Relaxed structures from a DFT study of interstitial H in amorphous In-Ga-Zn oxide (In:Ga:Zn = 2:1:1)

They can include metastable forms and reference structures, such as a clean host or a free molecule. Learned potentials proposed many of the starting structures, and made any amorphous part.

A periodic cell (Ga18HIn36O99Zn18, charge +1), relaxed in r2SCAN:
172
Lattice="13.0742 0 0 0 13.0742 0 0 0 13.0742" pbc="T T T"
Zn 1.471 4.983 0.034
O 0.905 3.042 0.1
Zn 12.969 10.407 0.122
O 8.448 6.063 0.177
In 3.397 9.33 0.217
O 9.303 9.844 0.522
O 3.02 0.413 0.564
O 11.057 1.741 0.6
In 6.158 1.838 0.556
Zn 7.654 4.374 0.564
O 0.15 6.416 0.628
O 8.182 2.428 0.703
Zn 2.703 2.426 0.778
O 5.816 7.409 0.77
Ga 10.647 8.674 0.805
O 2.936 7.427 0.907
Zn 1.725 12.141 1.038
O 12.86 12.359 0.97
O 2.861 4.463 1.302
In 4.398 5.925 1.276
O 12.209 9.353 1.551
O 6.86 11.045 1.562
O 10.181 12.446 1.573
In 12.554 2.866 1.675
O 6.07 4.447 1.695
O 11.241 4.493 1.832
Ga 11.823 6.199 1.841
Zn 8.492 6.897 1.944
O 4.076 10.272 1.942
Zn 1.389 7.347 1.985
In 5.882 9.151 2.014
Zn 8.752 11.095 1.981
In 9.364 1.25 2.053
O 10.407 7.348 2.079
O 5.46 1.304 2.365
In 3.704 0.265 2.787
O 2.419 1.947 2.752
O 7.572 8.336 2.844
In 11.878 12.426 2.843
O 2.183 11.956 2.913
O 1.59 8.886 3.113
O 12.614 1.332 3.255
O 0.655 3.847 3.292
In 2.822 3.977 3.338
Zn 9.976 4.363 3.311
O 8.339 5.397 3.302
O 12.934 6.7 3.309
O 8.102 0.216 3.396
Ga 6.217 4.766 3.509
O 4.285 5.46 3.491
Ga 3.212 9.654 3.489
O 9.89 2.485 3.584
In 12.647 8.968 3.632
O 4.672 8.515 3.784
O 9.286 10.563 3.769
O 12.888 11.113 4.039
In 6.519 1.284 4.2
Ga 1.133 1.949 4.338
Ga 8.127 9.261 4.296
Ga 12.986 5.12 4.435
O 6.392 3.304 4.646
O 4.719 0.176 4.7
Ga 1.532 11.765 4.728
O 11.212 4.831 4.813
O 6.367 6.054 4.905
O 10.822 12.769 4.937
In 11.18 1.764 5.011
Ga 8.184 6.226 4.979
O 3.08 10.694 5.042
In 8.754 12.111 5.104
O 1.795 0.445 5.249
O 2.729 2.919 5.157
In 4.457 6.968 5.157
O 8.813 7.894 5.306
O 7.015 10.319 5.433
O 11.735 9.048 5.482
Zn 5.612 11.813 5.613
O 12.963 2.561 5.687
O 1.217 5.368 5.667
O 2.662 7.94 5.902
O 7.145 0.134 6.001
Zn 3.553 1.23 5.957
In 11.757 11.118 6.021
Zn 2.756 4.352 6.437
O 8.419 5.031 6.355
O 0.675 11.313 6.474
In 6.277 4.09 6.628
O 4.391 5.348 6.636
In 10.401 4.496 6.679
Zn 1.333 6.974 6.699
O 9.687 10.77 6.669
O 10.142 2.336 6.75
In 10.144 8.57 6.804
In 3.364 9.634 6.833
O 4.947 2.33 7.07
O 5.07 8.164 7.112
O 5.051 11.053 7.321
O 10.437 6.528 7.435
In 6.627 9.514 7.375
Zn 6.444 1.068 7.57
In 0.174 2.847 7.718
O 3.174 0.317 7.906
In 1.286 12.455 8.038
O 7.571 2.674 8.055
O 2.126 3.571 8.144
O 8.307 8.288 8.056
O 11.801 4.276 8.164
Zn 8.488 6.226 8.216
Ga 9.225 1.854 8.258
O 6.666 5.367 8.338
O 0.502 6.616 8.312
O 0.029 0.975 8.424
In 4.956 6.492 8.427
O 11.479 8.727 8.485
O 2.672 10.637 8.496
Zn 9.518 11.538 8.452
Ga 11.809 6.908 8.616
O 11.445 11.814 8.652
O 8.643 0.146 8.786
Ga 4.247 12.025 8.76
In 3.74 2.238 8.862
O 5.589 0.289 9.184
O 3.15 6.21 9.321
In 1.377 5.125 9.488
O 6.634 9.888 9.468
O 10.441 2.265 9.671
O 9.089 5.04 9.697
In 11.592 0.479 9.796
In 7.276 3.869 9.837
Ga 8.236 8.996 9.821
O 5.063 3.528 9.864
In 11.893 10.164 9.931
Ga 11.332 4.08 10.01
O 9.573 10.256 10.021
O 0.72 11.757 10.016
O 0.119 3.575 10.175
O 11.678 6.105 10.293
O 5.361 7.313 10.44
In 7.233 0.174 10.467
O 2.682 1.701 10.611
In 2.103 10.284 10.587
O 3.817 11.7 10.576
Zn 5.257 9.318 10.702
H 0.54 12.465 10.7
O 0.357 9.019 10.796
O 7.751 2.103 11.019
Ga 3.411 6.829 11.046
O 8.273 7.628 10.995
O 3.297 8.684 11.223
Zn 0.92 2.233 11.332
O 1.577 6.043 11.426
O 12.869 0.655 11.458
In 9.761 6.133 11.511
O 10.18 0.179 11.642
Ga 4.885 4.002 11.609
In 3.818 0.393 11.73
O 10.572 4.108 11.744
In 12.919 7.241 11.715
O 7.663 11.608 11.652
O 6.682 4.615 11.812
O 11.676 11.04 11.899
In 9.633 2.273 11.965
In 6.66 6.786 12.047
In 9.609 11.129 12
O 4.152 5.565 12.19
O 10.983 7.715 12.337
O 5.811 0.11 12.433
O 5.319 9.967 12.519
O 4.473 2.577 12.687
Ga 11.712 0.114 12.834
O 1.805 10.627 12.799
Ga 6.337 11.423 12.936

A periodic cell (Ga18HIn36O99Zn18, charge +1), relaxed in HSE06:
172
Lattice="13.0742 0 0 0 13.0742 0 0 0 13.0742" pbc="T T T"
Zn 1.477 4.992 0.031
O 0.91 3.05 0.115
Zn 12.966 10.419 0.112
O 8.438 6.049 0.175
In 3.413 9.324 0.192
O 9.351 9.873 0.502
O 3.017 0.416 0.558
In 6.149 1.772 0.563
O 11.06 1.759 0.608
Zn 7.619 4.363 0.566
O 0.152 6.431 0.616
O 8.153 2.404 0.701
O 5.802 7.422 0.75
Zn 2.717 2.437 0.782
Ga 10.66 8.669 0.777
O 2.947 7.438 0.895
Zn 1.74 12.129 1.029
O 12.857 12.355 0.961
O 2.855 4.491 1.321
In 4.395 5.934 1.273
O 12.231 9.32 1.53
O 6.868 11.015 1.53
O 10.179 12.474 1.617
In 12.559 2.879 1.682
O 6.067 4.508 1.726
O 11.268 4.505 1.843
Ga 11.83 6.214 1.828
O 4.08 10.222 1.932
Zn 8.499 6.885 1.956
Zn 1.386 7.373 1.953
O 10.409 7.351 2.047
In 5.883 9.137 2.023
Zn 8.763 11.082 1.969
In 9.357 1.267 2.062
O 5.452 1.291 2.376
O 2.435 1.972 2.747
In 3.685 0.289 2.818
O 7.572 8.344 2.849
In 11.89 12.464 2.834
O 2.212 11.944 2.901
O 1.591 8.87 3.13
O 12.629 1.346 3.243
O 0.657 3.845 3.311
In 2.812 3.994 3.341
Zn 10.001 4.373 3.326
O 8.367 5.407 3.326
O 12.92 6.705 3.305
O 8.096 0.267 3.414
Ga 6.184 4.78 3.534
O 4.268 5.468 3.509
Ga 3.213 9.643 3.487
O 9.931 2.489 3.569
In 12.654 8.974 3.61
O 4.674 8.518 3.806
O 9.235 10.582 3.781
O 12.886 11.124 4.005
In 6.502 1.294 4.21
Ga 1.137 1.964 4.335
Ga 8.108 9.262 4.314
Ga 12.987 5.137 4.427
O 4.729 0.175 4.712
O 6.381 3.312 4.663
Ga 1.531 11.77 4.713
O 11.232 4.812 4.838
O 6.367 6.072 4.902
O 10.821 12.787 4.921
In 11.181 1.774 5.017
Ga 8.183 6.23 4.989
O 3.045 10.671 5.042
O 2.729 2.929 5.149
In 8.761 12.141 5.09
O 1.831 0.45 5.189
In 4.455 6.972 5.168
O 8.819 7.898 5.308
O 11.726 9.059 5.445
O 7.003 10.293 5.468
Zn 5.635 11.816 5.637
O 12.969 2.513 5.703
O 1.214 5.376 5.66
O 2.679 7.935 5.938
O 7.152 0.13 5.998
Zn 3.55 1.235 5.96
In 11.749 11.119 5.959
Zn 2.749 4.352 6.437
O 8.421 5.047 6.372
O 0.633 11.385 6.452
In 6.263 4.085 6.641
O 4.391 5.35 6.632
O 10.135 2.348 6.746
In 10.4 4.502 6.689
Zn 1.322 6.972 6.694
O 9.72 10.787 6.657
In 10.153 8.572 6.795
In 3.365 9.638 6.833
O 4.94 2.332 7.09
O 5.064 8.158 7.142
O 5.032 11.043 7.329
O 10.45 6.529 7.427
In 6.614 9.496 7.389
Zn 6.453 1.075 7.577
In 0.17 2.835 7.718
O 3.154 0.322 7.917
O 8.312 8.286 8.05
O 7.58 2.676 8.063
O 2.112 3.566 8.144
In 1.274 12.445 8.053
O 11.795 4.25 8.169
Zn 8.471 6.22 8.209
Ga 9.234 1.857 8.264
O 6.638 5.348 8.335
O 0.495 6.606 8.312
In 4.944 6.481 8.428
Zn 9.541 11.548 8.447
O 0.048 0.98 8.45
O 11.476 8.725 8.476
O 2.642 10.629 8.479
Ga 11.806 6.907 8.617
O 11.449 11.827 8.713
O 8.644 0.151 8.778
Ga 4.233 12.034 8.755
In 3.73 2.244 8.871
O 5.6 0.265 9.174
O 3.158 6.174 9.331
In 1.372 5.127 9.482
O 6.638 9.862 9.463
O 10.457 2.251 9.67
O 9.043 5.059 9.71
In 11.615 0.486 9.818
In 7.264 3.865 9.84
Ga 8.243 8.982 9.814
O 5.069 3.494 9.888
In 11.888 10.151 9.926
Ga 11.356 4.069 10.02
O 9.565 10.248 10.014
O 0.736 11.753 10.024
O 0.132 3.585 10.188
O 11.666 6.095 10.285
In 7.236 0.181 10.447
O 5.357 7.281 10.451
O 2.712 1.716 10.633
In 2.096 10.266 10.575
O 3.781 11.71 10.555
Zn 5.257 9.28 10.687
H 0.556 12.449 10.708
O 0.352 9.002 10.773
O 7.77 2.095 11.002
Ga 3.409 6.812 11.048
O 8.268 7.634 11.009
O 3.291 8.67 11.202
Zn 0.935 2.238 11.342
O 1.563 6.046 11.412
O 12.884 0.66 11.469
In 9.744 6.121 11.506
Ga 4.886 3.99 11.625
O 10.204 0.187 11.667
In 3.802 0.369 11.733
O 10.55 4.096 11.723
In 12.911 7.234 11.697
O 7.685 11.65 11.654
O 6.671 4.618 11.812
O 11.675 11.008 11.875
In 9.628 2.265 11.964
In 9.623 11.142 11.973
In 6.668 6.78 12.051
O 4.123 5.54 12.195
O 10.983 7.683 12.326
O 5.791 0.088 12.421
O 5.305 9.98 12.48
O 4.498 2.584 12.726
Ga 11.728 0.154 12.846
O 1.812 10.608 12.792
Ga 6.346 11.406 12.911

A periodic cell (Ga18In36O99Zn18), relaxed in r2SCAN:
171
Lattice="13.0742 0 0 0 13.0742 0 0 0 13.0742" pbc="T T T"
Zn 1.492 5.005 0.043
Zn 12.948 10.394 0.024
O 0.919 3.078 0.128
O 8.448 6.058 0.168
In 3.375 9.359 0.184
O 9.313 9.846 0.51
O 3.012 0.435 0.574
In 6.157 1.843 0.569
Zn 7.653 4.369 0.554
O 11.02 1.763 0.671
O 8.166 2.439 0.711
O 0.156 6.413 0.655
Zn 2.712 2.445 0.791
O 5.822 7.412 0.76
Ga 10.649 8.671 0.81
O 2.934 7.453 0.895
Zn 1.683 12.179 1.028
O 12.826 12.344 0.972
O 2.877 4.477 1.315
In 4.398 5.943 1.274
O 12.237 9.336 1.512
O 6.862 11.035 1.543
O 10.18 12.457 1.617
In 12.551 2.875 1.681
O 6.07 4.471 1.696
O 11.239 4.508 1.853
Ga 11.819 6.215 1.864
Zn 8.498 6.887 1.937
O 4.075 10.27 1.925
Zn 1.375 7.388 1.97
In 5.878 9.147 2.006
Zn 8.754 11.105 1.962
In 9.357 1.273 2.066
O 10.405 7.369 2.112
O 5.439 1.33 2.375
In 3.689 0.272 2.792
O 2.41 1.961 2.76
O 7.574 8.332 2.826
O 2.176 11.956 2.899
In 11.877 12.431 2.859
O 1.583 8.892 3.132
O 12.612 1.341 3.27
O 0.653 3.868 3.297
Zn 9.985 4.355 3.336
O 8.351 5.394 3.301
O 12.919 6.72 3.336
O 8.085 0.217 3.384
In 2.814 3.991 3.352
Ga 6.218 4.776 3.508
O 4.282 5.467 3.498
Ga 3.214 9.657 3.471
O 9.865 2.483 3.634
In 12.63 8.996 3.633
O 9.292 10.561 3.746
O 4.665 8.506 3.764
O 12.88 11.119 4.046
In 6.516 1.294 4.205
Ga 1.136 1.945 4.345
Ga 8.143 9.255 4.275
Ga 12.984 5.132 4.449
O 6.398 3.317 4.648
O 4.72 0.18 4.693
Ga 1.532 11.753 4.718
O 11.214 4.833 4.843
O 6.379 6.08 4.881
In 11.184 1.761 5.036
Ga 8.194 6.225 4.975
O 3.109 10.701 5.022
O 10.824 12.766 4.97
In 8.756 12.105 5.087
O 1.806 0.436 5.234
O 2.742 2.914 5.167
In 4.467 6.969 5.154
O 8.829 7.892 5.293
O 7.004 10.305 5.388
O 11.73 9.082 5.498
Zn 5.625 11.819 5.591
O 12.972 2.575 5.684
O 1.232 5.375 5.669
O 2.677 7.94 5.908
O 7.152 0.132 5.987
Zn 3.564 1.219 5.969
In 11.753 11.148 6.107
Zn 2.776 4.357 6.436
O 8.415 5.033 6.356
O 0.713 11.266 6.445
In 6.296 4.071 6.645
O 4.412 5.349 6.634
In 10.39 4.477 6.706
Zn 1.344 6.982 6.706
O 9.625 10.745 6.657
O 10.158 2.322 6.783
In 10.147 8.57 6.807
In 3.407 9.639 6.811
O 4.995 2.314 7.08
O 5.097 8.162 7.09
In 6.655 9.52 7.344
O 5.103 11.068 7.304
O 10.439 6.52 7.445
Zn 6.522 1.049 7.606
In 0.208 2.852 7.713
O 3.213 0.306 7.884
O 8.309 8.276 8.046
In 1.352 12.374 8.028
O 7.633 2.681 8.072
O 2.159 3.583 8.143
O 11.807 4.252 8.179
Zn 8.483 6.225 8.222
Ga 9.288 1.821 8.326
O 6.662 5.368 8.344
O 0.501 6.613 8.31
O 0.166 0.966 8.363
In 4.961 6.503 8.424
Zn 9.451 11.566 8.433
O 11.496 8.722 8.486
O 2.781 10.619 8.499
O 11.362 11.861 8.486
Ga 11.807 6.897 8.63
O 8.534 0.147 8.752
Ga 4.281 12.019 8.761
In 3.761 2.218 8.86
O 5.585 0.305 9.211
O 3.15 6.242 9.314
O 6.614 9.864 9.442
In 1.398 5.133 9.489
O 10.55 2.143 9.701
O 9.07 5.037 9.7
In 11.903 0.326 9.805
In 7.273 3.86 9.841
Ga 8.227 9 9.807
O 0.545 11.625 9.818
O 5.062 3.531 9.866
In 11.944 10.214 9.864
Ga 11.386 4.007 10.024
O 9.569 10.26 9.976
O 0.172 3.574 10.172
O 11.685 6.085 10.298
O 5.343 7.328 10.447
In 7.231 0.178 10.502
O 2.694 1.733 10.622
In 2.018 10.383 10.59
O 3.783 11.741 10.581
Zn 5.21 9.34 10.669
O 7.771 2.11 11.016
Ga 3.398 6.871 11.043
O 8.278 7.631 10.983
O 0.298 9.051 10.953
O 3.252 8.735 11.178
Zn 0.944 2.244 11.371
O 1.575 6.057 11.427
In 9.758 6.102 11.495
O 12.718 0.862 11.584
Ga 4.874 4.019 11.607
O 7.61 11.54 11.6
In 3.815 0.413 11.74
O 10.584 4.079 11.726
In 12.896 7.223 11.737
O 10.054 0.14 11.775
O 6.669 4.63 11.809
O 11.644 11.096 11.848
In 9.677 2.228 11.938
In 6.665 6.8 12.036
In 9.579 11.108 11.96
O 4.126 5.578 12.183
O 5.818 0.113 12.445
O 10.959 7.644 12.383
O 5.299 9.963 12.499
O 4.48 2.592 12.693
O 1.804 10.677 12.797
Ga 11.631 0.102 12.88
Ga 6.324 11.41 12.922

A periodic cell (Ga18In36O99Zn18), relaxed in HSE06:
171
Lattice="13.0742 0 0 0 13.0742 0 0 0 13.0742" pbc="T T T"
Zn 1.497 5.018 0.041
O 0.921 3.09 0.147
Zn 12.931 10.431 0.055
O 8.438 6.041 0.166
In 3.391 9.354 0.163
O 9.357 9.881 0.491
O 3.001 0.436 0.567
In 6.143 1.775 0.573
Zn 7.62 4.354 0.554
O 0.158 6.437 0.639
O 11.018 1.804 0.678
O 8.131 2.412 0.71
O 5.807 7.427 0.737
Zn 2.724 2.46 0.798
Ga 10.656 8.671 0.782
O 2.947 7.464 0.888
Zn 1.7 12.159 1.019
O 12.819 12.344 0.971
O 2.866 4.511 1.339
In 4.396 5.953 1.27
O 12.241 9.317 1.512
O 6.869 11.014 1.519
In 12.559 2.9 1.696
O 6.068 4.532 1.724
O 10.181 12.5 1.659
Ga 11.824 6.237 1.845
O 11.267 4.527 1.868
Zn 8.5 6.875 1.948
Zn 1.374 7.413 1.941
O 4.078 10.225 1.915
Zn 8.768 11.101 1.947
In 5.879 9.137 2.009
In 9.347 1.3 2.075
O 10.401 7.373 2.077
O 5.433 1.303 2.384
In 3.666 0.297 2.827
O 2.427 1.989 2.756
O 7.571 8.34 2.83
O 2.2 11.945 2.887
In 11.883 12.469 2.865
O 1.582 8.88 3.143
O 12.627 1.357 3.259
O 0.653 3.864 3.322
O 8.378 5.404 3.325
O 12.903 6.728 3.328
O 8.085 0.271 3.406
In 2.802 4.011 3.36
Zn 10.012 4.374 3.354
Ga 6.186 4.788 3.533
O 4.269 5.472 3.518
Ga 3.214 9.645 3.468
O 9.912 2.494 3.618
In 12.636 9.003 3.618
O 4.667 8.509 3.782
O 9.243 10.584 3.754
O 12.878 11.13 4.018
In 6.5 1.302 4.213
Ga 1.139 1.961 4.345
Ga 8.125 9.258 4.288
Ga 12.985 5.156 4.439
O 4.729 0.181 4.706
O 6.386 3.321 4.662
Ga 1.529 11.757 4.704
O 11.236 4.817 4.873
O 6.377 6.092 4.884
In 11.182 1.773 5.046
Ga 8.191 6.228 4.985
O 3.073 10.679 5.02
O 10.825 12.786 4.958
In 8.765 12.132 5.077
O 1.842 0.441 5.17
O 2.739 2.922 5.161
In 4.463 6.973 5.161
O 8.832 7.896 5.291
O 6.999 10.283 5.424
O 11.721 9.091 5.464
O 1.247 5.389 5.639
Zn 5.651 11.823 5.612
O 12.977 2.519 5.711
O 2.694 7.939 5.937
O 7.16 0.131 5.984
Zn 3.561 1.222 5.974
In 11.744 11.146 6.056
Zn 2.768 4.354 6.439
O 8.416 5.045 6.37
O 0.671 11.343 6.429
O 4.407 5.351 6.63
O 9.661 10.765 6.642
In 6.279 4.068 6.655
In 10.388 4.483 6.719
Zn 1.336 6.98 6.693
O 10.146 2.333 6.782
In 10.15 8.569 6.793
In 3.413 9.642 6.806
O 4.987 2.321 7.1
O 5.091 8.155 7.114
O 5.088 11.057 7.307
O 10.444 6.518 7.442
In 6.639 9.503 7.359
Zn 6.526 1.057 7.608
In 0.199 2.831 7.726
O 3.191 0.313 7.894
O 8.307 8.274 8.038
In 1.336 12.368 8.047
O 7.638 2.68 8.086
O 2.141 3.577 8.144
O 11.796 4.216 8.188
Zn 8.464 6.219 8.216
Ga 9.295 1.821 8.334
O 6.633 5.346 8.339
O 0.485 6.583 8.289
O 0.185 0.971 8.423
In 4.949 6.494 8.423
Zn 9.471 11.567 8.432
O 11.489 8.72 8.458
O 2.764 10.616 8.475
O 11.368 11.871 8.544
Ga 11.804 6.903 8.629
O 8.54 0.149 8.75
Ga 4.257 12.02 8.752
In 3.749 2.222 8.869
O 5.588 0.276 9.194
O 3.154 6.217 9.319
O 6.616 9.845 9.441
In 1.393 5.14 9.481
O 10.559 2.129 9.709
O 9.018 5.062 9.719
In 11.915 0.314 9.846
In 7.26 3.856 9.845
Ga 8.23 8.986 9.801
In 11.967 10.194 9.837
O 0.56 11.604 9.822
O 5.069 3.494 9.892
Ga 11.407 4.003 10.036
O 9.549 10.253 9.963
O 0.183 3.592 10.188
O 11.672 6.081 10.289
In 7.219 0.18 10.475
O 5.344 7.294 10.453
O 2.725 1.753 10.647
In 2.013 10.347 10.574
O 3.739 11.748 10.559
Zn 5.216 9.301 10.662
O 0.337 8.973 10.815
O 7.788 2.093 11.001
Ga 3.396 6.852 11.044
O 8.273 7.641 11.001
O 3.261 8.718 11.17
Zn 0.959 2.258 11.38
O 1.566 6.055 11.415
In 9.745 6.097 11.494
O 12.764 0.85 11.602
Ga 4.872 4.005 11.624
O 7.652 11.604 11.622
In 3.786 0.382 11.743
O 10.56 4.069 11.705
In 12.895 7.224 11.712
O 10.133 0.136 11.791
O 6.658 4.627 11.81
O 11.653 10.979 11.805
In 9.674 2.216 11.914
In 9.613 11.113 11.926
In 6.672 6.789 12.039
O 4.103 5.556 12.186
O 5.787 0.093 12.428
O 10.967 7.62 12.375
O 5.291 9.984 12.466
O 4.498 2.602 12.738
O 1.792 10.639 12.791
Ga 11.66 0.186 12.921
Ga 6.338 11.4 12.902

A periodic cell (Ga18HIn36O99Zn18, charge +1), relaxed in r2SCAN:
172
Lattice="13.0742 0 0 0 13.0742 0 0 0 13.0742" pbc="T T T"
O 0.914 3.099 0.127
Zn 1.497 5.025 0.056
Zn 12.928 10.427 0.11
O 8.45 6.042 0.163
In 3.369 9.311 0.187
O 9.289 9.868 0.52
O 3.015 0.415 0.594
In 6.148 1.845 0.564
Zn 7.653 4.359 0.562
O 11.026 1.809 0.668
O 8.16 2.434 0.699
O 0.169 6.448 0.664
O 5.827 7.385 0.668
Zn 2.699 2.452 0.79
Ga 10.636 8.697 0.826
O 2.943 7.42 0.916
Zn 1.72 12.14 1.043
O 12.859 12.349 1.001
In 4.414 5.921 1.244
O 2.879 4.476 1.326
O 6.912 11.184 1.455
In 6.065 9.236 1.63
O 12.201 9.373 1.576
O 10.224 12.511 1.629
In 12.554 2.924 1.688
O 6.065 4.492 1.71
O 11.243 4.551 1.861
Ga 11.821 6.261 1.859
Zn 8.493 6.878 1.937
O 4.197 10.137 1.902
Zn 8.787 11.185 1.945
Zn 1.404 7.374 2.016
In 9.37 1.326 2.073
O 10.384 7.384 2.115
O 5.438 1.336 2.372
O 2.393 1.972 2.744
In 3.674 0.312 2.819
O 7.511 8.347 2.767
O 2.327 11.788 2.902
In 11.898 12.452 2.895
O 1.64 8.905 3.148
O 12.618 1.365 3.268
O 0.649 3.879 3.305
Zn 9.992 4.403 3.346
O 8.332 5.408 3.313
O 12.931 6.755 3.339
O 8.112 0.279 3.395
In 2.809 4.022 3.36
Ga 3.171 9.882 3.419
Ga 6.215 4.808 3.521
O 4.256 5.531 3.501
O 9.902 2.526 3.633
In 12.674 9.025 3.663
O 9.178 10.605 3.748
O 4.674 8.651 4.012
O 12.939 11.145 4.049
In 6.506 1.308 4.201
Ga 8.069 9.26 4.24
Ga 1.135 1.979 4.343
Ga 12.993 5.161 4.447
H 5.357 9.178 4.478
O 6.378 3.335 4.647
O 4.726 0.182 4.692
Ga 1.533 11.758 4.784
O 11.23 4.859 4.852
O 6.346 6.135 4.872
In 11.206 1.785 5.038
Ga 8.164 6.242 4.988
O 10.858 12.775 4.98
O 1.85 0.447 5.145
O 2.757 2.913 5.148
O 3.119 10.732 5.096
In 8.793 12.172 5.082
In 4.389 6.899 5.227
O 8.815 7.912 5.239
O 6.758 10.12 5.316
O 11.707 9.144 5.492
O 1.303 5.392 5.599
Zn 5.59 11.804 5.61
O 12.995 2.567 5.716
O 2.642 7.929 5.933
O 7.135 0.083 5.97
Zn 3.569 1.217 5.968
In 11.737 11.174 6.187
O 8.39 5.026 6.341
Zn 2.755 4.317 6.454
O 0.703 11.307 6.482
O 9.544 10.757 6.636
In 6.308 4.038 6.663
In 10.368 4.479 6.692
O 4.412 5.288 6.667
Zn 1.323 6.954 6.719
O 10.138 2.321 6.761
In 10.118 8.573 6.77
In 3.38 9.611 6.851
O 4.994 2.289 7.069
O 5.051 8.125 7.128
O 5.095 11.048 7.333
O 10.404 6.52 7.43
In 6.615 9.48 7.361
Zn 6.521 1.025 7.582
In 0.173 2.834 7.765
O 3.196 0.294 7.886
O 8.291 8.269 8.025
O 7.627 2.661 8.064
In 1.341 12.377 8.091
O 2.141 3.563 8.153
O 11.764 4.241 8.173
Zn 8.488 6.217 8.24
Ga 9.298 1.815 8.315
O 0.454 6.546 8.28
O 0.117 0.943 8.393
O 6.677 5.352 8.357
In 4.956 6.455 8.448
O 11.473 8.714 8.438
Zn 9.436 11.545 8.434
O 2.766 10.615 8.527
O 11.36 11.823 8.463
Ga 11.777 6.894 8.619
O 8.537 0.143 8.719
Ga 4.267 12.005 8.776
In 3.759 2.204 8.852
O 5.564 0.304 9.187
O 3.121 6.255 9.305
In 1.385 5.127 9.497
O 6.613 9.839 9.462
O 10.546 2.126 9.703
O 9.092 5.01 9.705
O 5.067 3.517 9.85
In 7.286 3.844 9.84
Ga 8.237 8.984 9.793
In 11.957 10.16 9.846
In 11.886 0.277 9.859
O 0.524 11.619 9.862
Ga 11.347 4.017 10.011
O 9.569 10.245 9.963
O 0.142 3.569 10.151
O 11.672 6.1 10.299
In 7.222 0.207 10.443
O 5.343 7.293 10.44
O 2.682 1.75 10.616
In 2.01 10.356 10.601
O 3.776 11.733 10.607
Zn 5.231 9.299 10.69
O 0.372 8.951 10.774
O 7.8 2.103 11.004
Ga 3.387 6.854 11.041
O 8.3 7.599 10.952
O 3.297 8.729 11.202
Zn 0.93 2.269 11.368
O 1.571 6.052 11.432
In 9.784 6.098 11.514
O 7.658 11.601 11.549
O 12.781 0.829 11.612
Ga 4.856 3.991 11.591
In 3.778 0.426 11.739
O 10.595 4.073 11.734
In 12.901 7.237 11.735
O 10.171 0.115 11.753
O 6.66 4.582 11.813
O 11.656 10.925 11.842
In 9.693 2.216 11.918
In 9.609 11.099 11.943
In 6.69 6.735 11.977
O 4.108 5.548 12.166
O 5.806 0.161 12.374
O 10.972 7.658 12.408
O 5.386 9.953 12.538
O 4.457 2.586 12.701
O 1.786 10.616 12.828
Ga 6.347 11.5 12.828
Ga 11.678 0.175 12.941
